Relaxed structures from a DFT study of Sc on Ga's site at the coherent twin boundary on (111) in GaP (F-43m); a rotation twin

They can include metastable forms, forms that only their symmetry keeps from distorting, and reference structures, such as a clean host or a free molecule. Many lattices were held, and may come from another functional. Learned potentials proposed many of the starting structures, and made any amorphous part.

A periodic cell with the fault and a point defect at one site (143 Ga, 144 P and 1 Sc atoms), relaxed in r2SCAN:
288
Lattice="11.5961 -6.695 0 0 13.3901 0 0 0 37.8991" pbc="T T T"
P 5.79 -3.343 2.338
P 9.663 -3.348 2.344
P 0 0 2.348
P 3.866 0.001 2.344
P 7.731 0 2.349
P 1.934 3.347 2.344
P 9.664 3.348 2.344
P 5.807 3.352 2.338
P 0 6.686 2.338
P 3.866 6.695 2.349
P 7.731 6.696 2.344
P 1.932 10.042 2.344
Ga 7.722 -4.458 3.118
Ga 1.934 -1.116 3.135
Ga 5.797 -1.114 3.135
Ga 9.663 -1.118 3.135
Ga 0 2.233 3.136
Ga 3.875 2.237 3.118
Ga 7.734 2.233 3.135
Ga 1.934 5.577 3.135
Ga 5.8 5.581 3.135
Ga 9.663 5.579 3.135
Ga 0 8.916 3.117
Ga 3.863 8.928 3.135
P 7.712 -4.452 5.477
P 1.934 -1.116 5.502
P 5.795 -1.114 5.503
P 9.664 -1.119 5.503
P 0.001 2.233 5.502
P 3.885 2.243 5.478
P 7.734 2.234 5.503
P 1.934 5.576 5.503
P 5.802 5.581 5.503
P 9.663 5.58 5.502
P 0 8.905 5.477
P 3.863 8.929 5.503
Ga 9.639 -5.563 6.259
Ga 3.865 -2.231 6.297
Ga 7.728 -2.228 6.291
Ga 1.959 1.131 6.26
Ga 5.803 1.118 6.29
Ga 9.663 1.113 6.29
Ga 0.001 4.463 6.297
Ga 3.869 4.467 6.29
Ga 7.733 4.465 6.297
Ga 1.934 7.807 6.29
Ga 5.795 7.813 6.29
Ga 0.001 11.13 6.259
P 9.548 -5.511 8.612
P 2.05 1.184 8.613
P 0 11.025 8.612
P 3.864 -2.23 8.666
P 7.712 -2.213 8.658
P 5.824 1.125 8.658
P 9.659 1.091 8.658
P 0.001 4.462 8.666
P 3.886 4.482 8.658
P 7.733 4.466 8.666
P 1.939 7.786 8.658
P 5.774 7.82 8.659
Ga 5.795 -3.344 9.46
Ga 9.638 -3.314 9.458
Sc 0.001 0.001 9.474
Ga 3.907 0.008 9.457
Ga 7.731 0.001 9.462
Ga 9.649 3.309 9.458
Ga 1.96 3.381 9.458
Ga 5.803 3.351 9.46
Ga 0.001 6.692 9.46
Ga 3.866 6.696 9.462
Ga 7.69 6.703 9.458
Ga 1.948 10.004 9.458
P 5.798 -3.347 11.84
P 9.659 -3.345 11.841
P 3.868 0.003 11.84
P 7.73 0.001 11.841
P 1.937 3.35 11.84
P 5.798 3.348 11.84
P 9.664 3.344 11.841
P 0 6.696 11.84
P 3.866 6.695 11.841
P 7.728 6.699 11.841
P 1.932 10.039 11.84
P 0 0.001 11.989
Ga 3.865 -2.231 12.629
Ga 7.729 -2.23 12.635
Ga 5.8 1.117 12.635
Ga 9.663 1.114 12.635
Ga 0 4.464 12.629
Ga 3.867 4.465 12.635
Ga 7.731 4.464 12.63
Ga 1.933 7.809 12.635
Ga 5.796 7.812 12.635
Ga 9.641 -5.565 12.672
Ga 1.955 1.129 12.671
Ga 0 11.133 12.671
P 9.648 -5.57 15.03
P 3.864 -2.23 14.996
P 7.727 -2.23 15.001
P 1.947 1.125 15.03
P 5.8 1.119 15.001
P 9.664 1.113 15.001
P 0 4.463 14.997
P 3.869 4.465 15.001
P 7.732 4.465 14.997
P 1.931 7.808 15.001
P 5.795 7.814 15.001
P -0.001 11.142 15.03
Ga 7.719 -4.456 15.806
Ga 1.934 -1.116 15.794
Ga 5.795 -1.113 15.788
Ga 9.662 -1.118 15.788
Ga 0 2.235 15.794
Ga 3.876 2.239 15.806
Ga 7.733 2.233 15.788
Ga 1.933 5.577 15.787
Ga 5.8 5.582 15.788
Ga 9.661 5.579 15.794
Ga 0 8.914 15.806
Ga 3.862 8.928 15.788
P 7.723 -4.459 18.168
P 1.933 -1.116 18.16
P 5.796 -1.114 18.155
P 9.662 -1.117 18.155
P -0.001 2.234 18.16
P 3.871 2.236 18.168
P 7.732 2.233 18.155
P 1.932 5.578 18.155
P 5.798 5.581 18.155
P 9.661 5.578 18.16
P -0.001 8.92 18.168
P 3.863 8.928 18.155
Ga 5.791 -3.343 18.949
Ga 9.661 -3.347 18.947
Ga -0.001 0 18.944
Ga 3.865 0.001 18.947
Ga 7.729 0 18.942
Ga 1.933 3.348 18.947
Ga 9.663 3.346 18.947
Ga 5.803 3.352 18.949
Ga -0.001 6.688 18.949
Ga 3.864 6.696 18.942
Ga 7.729 6.696 18.947
Ga 1.931 10.042 18.947
P 5.795 -3.346 21.314
P 9.662 -3.347 21.312
P -0.001 0 21.31
P 3.866 0.001 21.313
P 7.73 0 21.308
P 1.933 3.348 21.312
P 5.8 3.349 21.314
P 9.663 3.347 21.312
P -0.001 6.692 21.314
P 3.865 6.695 21.308
P 7.729 6.695 21.312
P 1.932 10.042 21.312
Ga 9.663 -5.579 22.098
Ga 3.863 -2.231 22.101
Ga 7.729 -2.231 22.098
Ga 1.932 1.116 22.098
Ga 5.798 1.116 22.098
Ga 9.663 1.115 22.098
Ga 0 4.461 22.101
Ga 3.866 4.464 22.098
Ga 7.732 4.464 22.101
Ga 1.932 7.81 22.098
Ga 5.796 7.811 22.098
Ga -0.001 11.158 22.098
P 9.663 -5.579 24.463
P 3.864 -2.232 24.466
P 7.73 -2.232 24.464
P 1.932 1.116 24.464
P 5.798 1.116 24.464
P 9.663 1.115 24.464
P 0 4.462 24.466
P 3.866 4.464 24.464
P 7.731 4.463 24.466
P 1.932 7.81 24.464
P 5.797 7.811 24.464
P 0 11.158 24.463
Ga 7.73 -4.464 25.25
Ga 1.932 -1.116 25.251
Ga 5.797 -1.115 25.251
Ga 9.662 -1.117 25.251
Ga -0.001 2.231 25.251
Ga 3.865 2.231 25.25
Ga 7.731 2.231 25.251
Ga 1.933 5.578 25.251
Ga 5.798 5.58 25.251
Ga 9.663 5.579 25.251
Ga -0.001 8.926 25.25
Ga 3.864 8.926 25.251
P 7.73 -4.464 27.615
P 1.932 -1.117 27.615
P 5.798 -1.116 27.616
P 9.663 -1.117 27.615
P 0 2.231 27.615
P 3.865 2.231 27.615
P 7.731 2.231 27.616
P 1.933 5.578 27.615
P 5.798 5.579 27.616
P 9.663 5.579 27.615
P 0 8.926 27.615
P 3.865 8.926 27.615
Ga 5.797 -3.348 28.408
Ga 9.663 -3.348 28.407
Ga 0 -0.001 28.407
Ga 3.865 0 28.407
Ga 7.73 -0.001 28.408
Ga 1.932 3.346 28.407
Ga 5.798 3.347 28.408
Ga 9.663 3.347 28.407
Ga 0 6.694 28.408
Ga 3.865 6.694 28.408
Ga 7.73 6.695 28.407
Ga 1.932 10.042 28.407
P 5.798 -3.348 30.785
P 9.663 -3.348 30.784
P 0 0 30.784
P 3.865 0 30.785
P 7.731 0 30.785
P 1.933 3.347 30.785
P 5.798 3.347 30.785
P 9.663 3.347 30.785
P 0 6.695 30.785
P 3.865 6.695 30.785
P 7.73 6.695 30.785
P 1.932 10.042 30.785
Ga 7.731 -4.464 31.574
Ga 1.932 -1.116 31.573
Ga 5.798 -1.116 31.574
Ga 9.663 -1.116 31.574
Ga 0 2.231 31.573
Ga 3.865 2.231 31.574
Ga 7.731 2.231 31.574
Ga 1.933 5.579 31.574
Ga 5.798 5.579 31.574
Ga 9.664 5.579 31.573
Ga 0 8.926 31.574
Ga 3.865 8.926 31.574
P 7.73 -4.464 33.939
P 1.932 -1.116 33.936
P 5.798 -1.116 33.938
P 9.663 -1.116 33.937
P 0 2.23 33.936
P 3.865 2.231 33.939
P 7.73 2.231 33.938
P 1.933 5.579 33.938
P 5.798 5.579 33.938
P 9.664 5.579 33.936
P 0 8.926 33.939
P 3.865 8.926 33.938
Ga 9.663 -5.579 34.725
Ga 3.864 -2.231 34.722
Ga 7.731 -2.231 34.726
Ga 1.933 1.116 34.725
Ga 5.798 1.115 34.726
Ga 9.663 1.116 34.725
Ga 0 4.462 34.722
Ga 3.865 4.464 34.726
Ga 7.732 4.464 34.722
Ga 1.933 7.811 34.725
Ga 5.798 7.81 34.726
Ga 0 11.158 34.725
P 9.664 -5.58 37.091
P 3.863 -2.23 37.087
P 7.73 -2.231 37.091
P 1.932 1.115 37.091
P 5.799 1.116 37.091
P 9.663 1.115 37.091
P 0 4.46 37.087
P 3.865 4.464 37.091
P 7.733 4.465 37.087
P 1.933 7.81 37.091
P 5.797 7.811 37.091
P 0 11.159 37.091
Ga 5.794 -3.345 37.873
Ga 9.664 -3.348 37.877
Ga 0 0 37.881
Ga 3.865 0 37.877
Ga 7.731 0 37.881
Ga 1.932 3.347 37.878
Ga 5.802 3.35 37.873
Ga 9.663 3.348 37.877
Ga 0 6.691 37.873
Ga 3.865 6.695 37.881
Ga 7.731 6.695 37.877
Ga 1.933 10.043 37.877

A periodic cell with the fault and a point defect at one site (143 Ga, 144 P and 1 Sc atoms), relaxed in r2SCAN:
288
Lattice="11.5961 -6.695 0 0 13.3901 0 0 0 37.8991" pbc="T T T"
P 5.798 -3.348 2.348
P 7.73 0 2.347
P 9.666 3.348 2.347
P 0.001 6.693 2.348
P 3.866 6.693 2.347
P 7.733 6.696 2.347
P 9.665 -3.348 2.35
P 0.001 0 2.35
P 3.866 0 2.35
P 1.934 3.347 2.35
P 5.798 3.346 2.351
P 1.933 10.043 2.35
Ga 7.731 -4.463 3.134
Ga 1.934 -1.115 3.14
Ga 5.799 -1.116 3.137
Ga 9.662 -1.116 3.134
Ga 0.003 2.231 3.141
Ga 3.865 2.23 3.141
Ga 7.734 2.232 3.134
Ga 1.934 5.579 3.137
Ga 5.801 5.58 3.134
Ga 9.664 5.579 3.136
Ga 0.001 8.924 3.134
Ga 3.866 8.924 3.134
P 7.729 -4.462 5.499
P 1.934 -1.116 5.508
P 5.799 -1.117 5.503
P 9.661 -1.116 5.499
P 0.003 2.229 5.508
P 3.865 2.229 5.508
P 7.736 2.233 5.499
P 1.935 5.577 5.503
P 5.804 5.579 5.499
P 9.666 5.578 5.502
P 0.003 8.92 5.499
P 3.867 8.921 5.499
Ga 9.66 -5.578 6.284
Ga 7.731 -2.232 6.293
Ga 11.593 -2.23 6.284
Ga 1.935 1.114 6.311
Ga 5.805 1.117 6.284
Ga 9.665 1.114 6.29
Ga 3.873 4.465 6.284
Ga 7.735 4.463 6.293
Ga 1.935 7.808 6.293
Ga 5.8 7.809 6.29
Ga 0.002 11.15 6.284
Ga 3.867 11.151 6.284
P 11.585 -2.226 8.646
P 5.813 1.12 8.647
P 3.879 4.469 8.646
P 9.652 7.815 8.646
P 0.001 11.141 8.647
P 3.868 11.141 8.647
P 7.731 -2.234 8.66
P 1.934 1.114 8.685
P 9.665 1.113 8.655
P 7.734 4.461 8.66
P 1.935 7.807 8.66
P 5.8 7.808 8.655
Ga 3.898 -0.02 9.425
Ga 1.934 3.382 9.425
Ga 11.567 6.675 9.425
Ga 9.663 -3.349 9.455
Ga 7.737 -0.002 9.455
Ga 5.802 3.346 9.455
Ga 9.663 3.341 9.455
Ga -0.001 6.696 9.455
Ga 3.87 6.696 9.455
Ga 7.728 6.693 9.455
Ga 1.935 10.038 9.455
Ga 5.802 10.036 9.455
P 9.666 -3.351 11.835
P 4.006 -0.083 11.784
P 7.76 -0.009 11.834
P 11.588 0.026 11.834
P 5.797 3.345 11.835
P 9.644 3.324 11.835
P 1.933 3.506 11.784
P 11.457 6.611 11.783
P 3.875 6.721 11.835
P 7.703 6.686 11.834
P 1.934 10.042 11.835
P 5.82 10.019 11.834
Ga 7.735 -2.236 12.629
Ga 11.575 -2.191 12.631
Sc 1.933 1.113 12.564
Ga 5.847 1.112 12.631
Ga 9.664 1.114 12.638
Ga 11.571 4.42 12.631
Ga 3.888 4.504 12.631
Ga 7.729 4.46 12.63
Ga 1.933 7.812 12.629
Ga 5.799 7.809 12.638
Ga 9.616 7.806 12.631
Ga 3.893 11.116 12.631
P 7.732 -2.233 14.996
P 11.594 -2.231 14.998
P 5.802 1.116 14.999
P 9.664 1.115 15.003
P 3.868 4.464 14.999
P 7.73 4.462 14.996
P 1.933 7.811 14.996
P 5.798 7.81 15.003
P 9.661 7.81 14.999
P 0 11.155 14.999
P 3.867 11.154 14.999
P 1.933 1.115 15.098
Ga 7.731 -4.463 15.79
Ga 11.584 -4.457 15.815
Ga 5.8 -1.117 15.785
Ga 9.663 -1.117 15.791
Ga 3.878 2.237 15.815
Ga 7.732 2.231 15.79
Ga 1.933 5.579 15.785
Ga 5.799 5.579 15.79
Ga 9.662 5.577 15.785
Ga 0.001 8.925 15.791
Ga 3.865 8.925 15.791
Ga 1.933 12.259 15.814
P 7.728 -4.461 18.157
P 11.584 -4.457 18.175
P 5.798 -1.116 18.153
P 9.66 -1.115 18.158
P 3.876 2.238 18.175
P 7.732 2.234 18.157
P 1.933 5.579 18.153
P 5.8 5.579 18.157
P 9.663 5.579 18.153
P 0.001 8.924 18.157
P 3.864 8.924 18.158
P 1.932 12.261 18.175
Ga 5.795 -3.347 18.944
Ga 3.867 -0.001 18.945
Ga 7.729 0.002 18.944
Ga 1.932 3.349 18.946
Ga 9.665 3.348 18.944
Ga -0.001 6.692 18.944
Ga 3.866 6.692 18.944
Ga 7.732 6.697 18.944
Ga 11.594 6.694 18.945
Ga 9.654 -3.343 18.957
Ga 5.806 3.352 18.957
Ga 1.932 10.032 18.957
P 5.795 -3.347 21.311
P 9.658 -3.345 21.319
P 3.864 0 21.312
P 7.728 0.001 21.311
P 11.594 -0.001 21.311
P 1.931 3.349 21.312
P 9.662 3.348 21.31
P 5.8 3.35 21.319
P 3.864 6.695 21.311
P 7.73 6.696 21.31
P 11.593 6.695 21.312
P 1.931 10.039 21.32
Ga 9.661 -5.579 22.1
Ga 3.863 -2.231 22.101
Ga 7.725 -2.229 22.103
Ga 11.594 -2.231 22.101
Ga 1.931 1.116 22.098
Ga 5.796 1.116 22.1
Ga 9.661 1.116 22.098
Ga 3.863 4.464 22.101
Ga 7.732 4.466 22.102
Ga 11.594 4.464 22.101
Ga 1.931 7.808 22.103
Ga 5.796 7.811 22.098
P 9.661 -5.577 24.466
P 3.863 -2.23 24.466
P 7.727 -2.229 24.467
P 11.594 -2.23 24.466
P 1.93 1.118 24.464
P 5.796 1.118 24.466
P 9.661 1.118 24.464
P 3.863 4.465 24.466
P 7.73 4.466 24.467
P 11.594 4.465 24.466
P 1.93 7.811 24.468
P 5.796 7.813 24.464
Ga 7.728 -4.462 25.252
Ga 11.594 -4.462 25.252
Ga 1.93 -1.114 25.252
Ga 5.795 -1.113 25.254
Ga 9.66 -1.114 25.252
Ga 3.863 2.233 25.252
Ga 7.729 2.233 25.252
Ga 11.594 2.233 25.253
Ga 1.93 5.58 25.255
Ga 5.796 5.581 25.252
Ga 9.662 5.581 25.255
Ga 3.863 8.928 25.252
P 7.728 -4.461 27.617
P 11.594 -4.461 27.617
P 1.93 -1.113 27.617
P 5.796 -1.113 27.618
P 9.661 -1.113 27.617
P 3.863 2.234 27.617
P 7.729 2.234 27.617
P 11.594 2.234 27.617
P 1.931 5.581 27.619
P 5.796 5.582 27.617
P 9.661 5.582 27.618
P 3.863 8.929 27.617
Ga 11.594 -6.693 28.411
Ga 5.795 -3.345 28.41
Ga 9.661 -3.345 28.409
Ga 3.863 0.002 28.41
Ga 7.728 0.003 28.41
Ga 11.594 0.002 28.411
Ga 1.93 3.349 28.41
Ga 5.796 3.35 28.41
Ga 9.661 3.35 28.41
Ga 3.863 6.697 28.41
Ga 7.728 6.698 28.41
Ga 1.93 10.045 28.409
P 11.595 -6.693 30.788
P 5.796 -3.345 30.788
P 9.662 -3.345 30.787
P 3.864 0.002 30.788
P 7.729 0.002 30.788
P 11.595 0.002 30.788
P 1.931 3.35 30.788
P 5.797 3.35 30.787
P 9.662 3.35 30.788
P 3.864 6.697 30.788
P 7.729 6.698 30.788
P 1.931 10.045 30.787
Ga 7.729 -4.461 31.577
Ga 11.595 -4.461 31.577
Ga 1.931 -1.114 31.577
Ga 5.797 -1.113 31.577
Ga 9.662 -1.114 31.577
Ga 3.864 2.234 31.577
Ga 7.73 2.234 31.577
Ga 11.595 2.234 31.577
Ga 1.932 5.581 31.577
Ga 5.797 5.582 31.577
Ga 9.662 5.581 31.577
Ga 3.864 8.929 31.577
P 7.73 -4.462 33.941
P 1.932 -1.114 33.941
P 5.797 -1.115 33.941
P 9.663 -1.115 33.941
P -0.001 2.233 33.941
P 3.864 2.233 33.941
P 7.73 2.233 33.941
P 1.932 5.58 33.942
P 5.797 5.58 33.941
P 9.662 5.58 33.942
P -0.001 8.928 33.941
P 3.864 8.928 33.941
Ga 9.663 -5.578 34.728
Ga 3.864 -2.23 34.728
Ga 7.73 -2.231 34.729
Ga 1.932 1.117 34.729
Ga 5.797 1.117 34.728
Ga 9.662 1.117 34.728
Ga -0.001 4.464 34.729
Ga 3.864 4.464 34.728
Ga 7.73 4.465 34.729
Ga 1.932 7.812 34.729
Ga 5.797 7.812 34.728
Ga -0.001 11.16 34.728
P 9.664 -5.579 37.094
P 3.865 -2.231 37.094
P 7.731 -2.232 37.095
P 1.932 1.116 37.095
P 5.797 1.116 37.094
P 9.663 1.116 37.094
P 0 4.463 37.094
P 3.865 4.463 37.094
P 7.73 4.464 37.095
P 1.932 7.812 37.095
P 5.798 7.811 37.094
P 0 11.159 37.094
Ga 5.797 -3.347 37.881
Ga 9.664 -3.347 37.883
Ga 0 0 37.883
Ga 3.865 0 37.883
Ga 7.73 0 37.881
Ga 1.933 3.348 37.883
Ga 5.797 3.347 37.883
Ga 9.664 3.348 37.881
Ga 0 6.695 37.881
Ga 3.865 6.695 37.881
Ga 7.731 6.696 37.881
Ga 1.932 10.044 37.883

A periodic cell with the fault and a point defect at one site (143 Ga, 144 P and 1 Sc atoms), relaxed in r2SCAN:
288
Lattice="11.5961 -6.695 0 0 13.3901 0 0 0 37.8991" pbc="T T T"
P 9.645 -3.338 2.321
P 3.868 -0.002 2.346
P 7.73 0 2.348
P 1.934 3.347 2.346
P 9.668 3.346 2.348
P 5.819 3.357 2.32
P 0 6.69 2.349
P 3.867 6.69 2.348
P 7.734 6.695 2.348
P 1.934 10.018 2.321
P 5.796 10.041 2.349
P 0 13.388 2.347
Ga 11.572 -4.45 3.102
Ga 5.799 -1.117 3.141
Ga 9.661 -1.116 3.137
Ga 3.892 2.245 3.102
Ga 7.735 2.231 3.137
Ga 1.934 5.577 3.141
Ga 5.802 5.579 3.137
Ga 9.665 5.578 3.141
Ga 0.001 8.922 3.137
Ga 3.866 8.921 3.137
Ga 7.729 8.926 3.137
Ga 1.934 12.243 3.103
P 11.476 -4.395 5.456
P 5.796 -1.116 5.511
P 9.644 -1.099 5.506
P 7.753 2.239 5.506
P 11.589 2.207 5.507
P 3.982 2.3 5.455
P 1.931 5.578 5.51
P 5.814 5.596 5.506
P 9.662 5.579 5.51
P 3.869 8.902 5.506
P 7.705 8.934 5.507
P 1.932 12.137 5.456
Ga 7.727 -2.23 6.301
Ga 11.571 -2.199 6.298
Sc 1.931 1.116 6.299
Ga 5.836 1.119 6.299
Ga 9.661 1.116 6.301
Ga 11.578 4.427 6.298
Ga 3.887 4.495 6.298
Ga 7.732 4.465 6.301
Ga 1.931 7.807 6.301
Ga 5.796 7.81 6.301
Ga 9.622 7.815 6.298
Ga 3.881 11.121 6.298
P 3.862 -2.231 8.669
P 7.726 -2.229 8.668
P 11.592 -2.229 8.669
P 5.795 1.117 8.669
P 9.66 1.117 8.668
P 3.862 4.466 8.669
P 7.728 4.465 8.669
P 11.592 4.463 8.669
P 1.929 7.811 8.668
P 5.794 7.813 8.668
P 9.658 7.812 8.669
P 1.929 1.118 8.812
Ga 9.659 -3.345 9.464
Ga 3.88 -0.009 9.504
Ga 7.728 0.004 9.464
Ga 11.591 0.002 9.465
Ga 5.795 3.35 9.465
Ga 9.661 3.348 9.464
Ga 1.929 3.371 9.504
Ga 3.864 6.697 9.464
Ga 7.726 6.698 9.464
Ga 11.574 6.686 9.502
Ga 1.929 10.043 9.465
Ga 5.794 10.043 9.464
P 5.794 -3.345 11.844
P 9.658 -3.345 11.845
P 7.727 0.003 11.844
P 11.59 0.005 11.844
P 9.656 3.35 11.843
P 5.792 3.35 11.846
P 3.86 6.7 11.844
P 7.723 6.698 11.843
P 1.927 10.047 11.845
P 3.873 -0.004 11.874
P 1.927 3.366 11.874
P 11.577 6.691 11.873
Ga 7.725 -2.229 12.635
Ga 11.583 -2.222 12.646
Ga 1.927 1.119 12.632
Ga 5.802 1.121 12.646
Ga 9.658 1.119 12.635
Ga 3.866 4.474 12.646
Ga 7.725 4.467 12.635
Ga 11.587 4.458 12.646
Ga 1.927 7.815 12.635
Ga 5.792 7.814 12.635
Ga 9.648 7.816 12.646
Ga 3.862 11.153 12.646
P 9.655 -5.573 15.008
P 7.725 -2.227 15
P 11.587 -2.225 15.008
P 1.927 1.12 14.999
P 5.796 1.123 15.009
P 9.658 1.12 15.001
P 3.864 4.469 15.009
P 7.726 4.468 15
P 11.591 4.464 15.008
P 1.927 7.814 15
P 5.793 7.815 15.001
P 3.86 11.158 15.009
Ga 7.723 -4.458 15.792
Ga 11.591 -4.459 15.79
Ga 1.928 -1.111 15.79
Ga 5.793 -1.111 15.79
Ga 9.654 -1.11 15.793
Ga 3.859 2.235 15.79
Ga 7.729 2.238 15.792
Ga 11.591 2.233 15.792
Ga 1.927 5.583 15.79
Ga 5.796 5.585 15.793
Ga 9.658 5.583 15.79
Ga 3.859 8.927 15.792
P 7.725 -4.459 18.157
P 11.592 -4.46 18.155
P 1.929 -1.113 18.156
P 5.794 -1.112 18.156
P 9.658 -1.112 18.158
P 3.861 2.235 18.156
P 7.728 2.236 18.157
P 11.592 2.234 18.157
P 1.928 5.582 18.156
P 5.796 5.583 18.157
P 9.659 5.583 18.156
P 3.861 8.928 18.157
Ga 11.592 -6.692 18.943
Ga 5.793 -3.344 18.944
Ga 9.659 -3.344 18.943
Ga 3.861 0.003 18.943
Ga 7.725 0.004 18.944
Ga 11.592 0.002 18.944
Ga 1.928 3.35 18.943
Ga 5.794 3.351 18.943
Ga 9.66 3.351 18.944
Ga 3.861 6.697 18.944
Ga 7.728 6.699 18.944
Ga 1.928 10.045 18.943
P 5.797 -3.345 21.309
P 9.663 -3.346 21.309
P -0.001 0.002 21.308
P 3.865 0.002 21.308
P 7.73 0.002 21.309
P 1.932 3.349 21.308
P 5.797 3.35 21.308
P 9.663 3.35 21.309
P -0.001 6.697 21.309
P 3.865 6.697 21.309
P 7.73 6.697 21.309
P 1.932 10.044 21.308
Ga 9.663 -5.577 22.096
Ga 3.864 -2.23 22.096
Ga 7.73 -2.23 22.096
Ga 1.932 1.118 22.096
Ga 5.797 1.118 22.096
Ga 9.663 1.118 22.096
Ga -0.001 4.465 22.096
Ga 3.864 4.465 22.096
Ga 7.73 4.465 22.096
Ga 1.932 7.813 22.096
Ga 5.797 7.813 22.096
Ga 0 11.16 22.096
P 9.666 -5.58 24.461
P 3.867 -2.232 24.461
P 7.733 -2.232 24.461
P 1.935 1.116 24.461
P 5.8 1.116 24.461
P 9.665 1.115 24.461
P 0.002 4.463 24.461
P 3.867 4.463 24.461
P 7.733 4.463 24.461
P 1.935 7.811 24.461
P 5.8 7.811 24.461
P 0.002 11.158 24.461
Ga 7.733 -4.464 25.248
Ga 1.935 -1.116 25.248
Ga 5.8 -1.116 25.248
Ga 9.665 -1.117 25.248
Ga 0.002 2.231 25.248
Ga 3.867 2.231 25.248
Ga 7.733 2.231 25.248
Ga 1.935 5.579 25.248
Ga 5.8 5.579 25.248
Ga 9.665 5.579 25.248
Ga 0.002 8.927 25.248
Ga 3.867 8.926 25.248
P 7.735 -4.466 27.612
P 1.937 -1.118 27.612
P 5.802 -1.118 27.612
P 9.668 -1.119 27.612
P 0.004 2.229 27.612
P 3.87 2.229 27.613
P 7.735 2.229 27.612
P 1.937 5.577 27.612
P 5.802 5.576 27.612
P 9.668 5.577 27.612
P 0.004 8.924 27.612
P 3.869 8.924 27.612
Ga 5.802 -3.35 28.405
Ga 9.667 -3.35 28.405
Ga 0.004 -0.003 28.405
Ga 3.869 -0.003 28.404
Ga 7.735 -0.003 28.404
Ga 1.937 3.345 28.404
Ga 5.802 3.345 28.406
Ga 9.667 3.345 28.404
Ga 0.004 6.692 28.405
Ga 3.87 6.693 28.404
Ga 7.735 6.692 28.404
Ga 1.937 10.04 28.405
P 9.669 -3.352 30.783
P 0.006 -0.004 30.782
P 3.87 -0.004 30.781
P 7.736 -0.004 30.781
P 1.938 3.343 30.781
P 5.803 3.343 30.783
P 9.668 3.343 30.781
P 0.005 6.691 30.781
P 3.871 6.691 30.781
P 7.736 6.691 30.781
P 1.938 10.039 30.782
P 5.803 10.038 30.781
Ga 7.736 -4.468 31.571
Ga 1.938 -1.12 31.572
Ga 5.803 -1.119 31.568
Ga 9.669 -1.12 31.571
Ga 0.006 2.228 31.572
Ga 3.87 2.227 31.572
Ga 7.736 2.227 31.571
Ga 1.938 5.574 31.568
Ga 5.803 5.576 31.571
Ga 9.669 5.575 31.568
Ga 0.005 8.923 31.571
Ga 3.871 8.922 31.571
P 1.938 -1.12 33.936
P 5.801 -1.119 33.931
P 9.668 -1.12 33.935
P 0.005 2.227 33.936
P 3.87 2.227 33.936
P 7.736 2.227 33.935
P 1.937 5.572 33.931
P 5.803 5.575 33.935
P 9.671 5.576 33.931
P 0.004 8.922 33.935
P 3.87 8.921 33.935
P 7.735 8.922 33.935
Ga 7.732 -2.234 34.718
Ga 1.938 1.111 34.726
Ga 5.803 1.111 34.722
Ga 9.668 1.112 34.725
Ga 0.005 4.459 34.722
Ga 3.87 4.459 34.722
Ga 7.74 4.461 34.717
Ga 1.938 7.802 34.718
Ga 5.803 7.806 34.725
Ga 9.668 7.806 34.722
Ga 0.005 11.154 34.722
Ga 3.87 11.154 34.722
P 9.667 -5.582 37.087
P 7.725 -2.23 37.081
P 1.936 1.112 37.093
P 5.801 1.113 37.087
P 9.667 1.112 37.092
P 0.002 4.459 37.087
P 3.87 4.459 37.087
P 7.743 4.465 37.081
P 1.936 7.797 37.081
P 5.802 7.807 37.092
P 0.004 11.154 37.087
P 3.868 11.154 37.087
Ga 9.657 -3.345 37.86
Ga 3.87 -0.004 37.879
Ga 7.732 -0.001 37.879
Ga 1.936 3.345 37.878
Ga 5.812 3.35 37.86
Ga 9.67 3.344 37.879
Ga 0.003 6.689 37.88
Ga 3.87 6.689 37.879
Ga 7.736 6.693 37.879
Ga 1.936 10.027 37.861
Ga 5.799 10.039 37.88
Ga 0.002 13.386 37.879
